Relaxed structures from a DFT study of the aqueous cleavage of the Si-N bond of Si(OH)3-NHSi(OH)3 (a cluster model of silicon nitride) by HF; 3 further explicit waters

They can include metastable forms and fragments. Learned potentials proposed many of the starting structures.

The reactants' complex (1 F, 14 H, 1 N, 9 O and 2 Si atoms, singlet), relaxed in B3LYP-D4 in a continuum of water:
27
pbc="F F F"
O -3.043 -1.537 -0.508
Si -1.729 -0.6 -0.208
O -0.851 -0.341 -1.578
O -2.378 0.826 0.246
N -0.738 -1.345 0.986
Si 0.706 -0.826 1.754
O 1.688 -0.167 0.598
O 1.401 -2.057 2.58
O 0.509 0.326 2.895
F -0.726 2.318 1.651
O 1.608 -1.506 -1.773
O -0.001 2.16 -2.237
O 1.087 2.384 0.08
H -2.91 -2.381 -0.964
H -0.024 -0.859 -1.726
H -1.808 1.436 0.786
H -1.25 -2.042 1.533
H 1.776 -0.658 -0.258
H 1.551 -2.899 2.124
H 0.017 1.128 2.587
H -0.739 2.774 -2.374
H 1.713 -2.471 -1.741
H 2.163 -1.207 -2.511
H -0.415 1.273 -2.087
H 0.669 2.368 -0.858
H 1.456 1.464 0.223
H 0.269 2.439 0.778

The products' complex (1 F, 14 H, 1 N, 9 O and 2 Si atoms, singlet), relaxed in B3LYP-D4 in a continuum of water:
27
pbc="F F F"
O -2.066 0.685 -0.926
Si -0.952 1.476 -1.814
O -1.691 2.173 -3.105
O 0.229 0.5 -2.385
N -0.247 2.72 -0.84
Si 2.178 0.331 0.956
O 1.772 1.881 0.773
O 1.713 -0.518 -0.358
O 1.708 -0.354 2.344
F 3.789 0.295 1.039
O 0.67 -2.967 -0.121
O -0.899 -0.299 2.828
O -1.616 -1.553 0.504
H -1.847 -0.145 -0.429
H -2.134 1.602 -3.751
H 0.828 0.1 -1.709
H 0.277 3.433 -1.353
H 0.999 2.16 0.182
H 1.405 -1.458 -0.255
H -0.898 3.201 -0.215
H 1.012 -3.539 0.585
H 0.687 -3.511 -0.926
H -0.852 -2.124 0.251
H 0.734 -0.34 2.576
H -1.247 -0.795 2.047
H -1.161 -0.82 3.602
H -2.393 -2.133 0.5

An intermediate (1 F, 14 H, 1 N, 9 O and 2 Si atoms, singlet), relaxed in B3LYP-D4 in a continuum of water:
27
pbc="F F F"
O -1.598 -0.46 0.273
Si -0.894 0.943 0.746
O -1.776 2.284 0.479
O -0.563 0.9 2.326
N 0.562 1.074 -0.28
Si 0.351 1.097 -2.247
O -0.636 2.434 -2.031
O -0.329 -0.429 -2.097
O 2.004 1.271 -2.32
F 0.163 1.113 -3.939
O -1.532 -2.704 1.941
O 0.612 -1.422 2.975
O 2.177 -1.151 0.679
H -1.34 -0.709 -0.649
H -1.655 2.623 -0.436
H -0.121 0.082 2.684
H 1.205 0.289 -0.043
H -1.012 2.801 -2.845
H -0.625 -0.829 -2.929
H 2.36 1.332 -3.218
H 1.085 1.923 -0.035
H -1.628 -1.974 1.288
H -1.34 -3.494 1.412
H 0.89 -1.666 3.871
H -0.124 -2.039 2.724
H 2.057 -1.953 0.148
H 1.71 -1.337 1.524
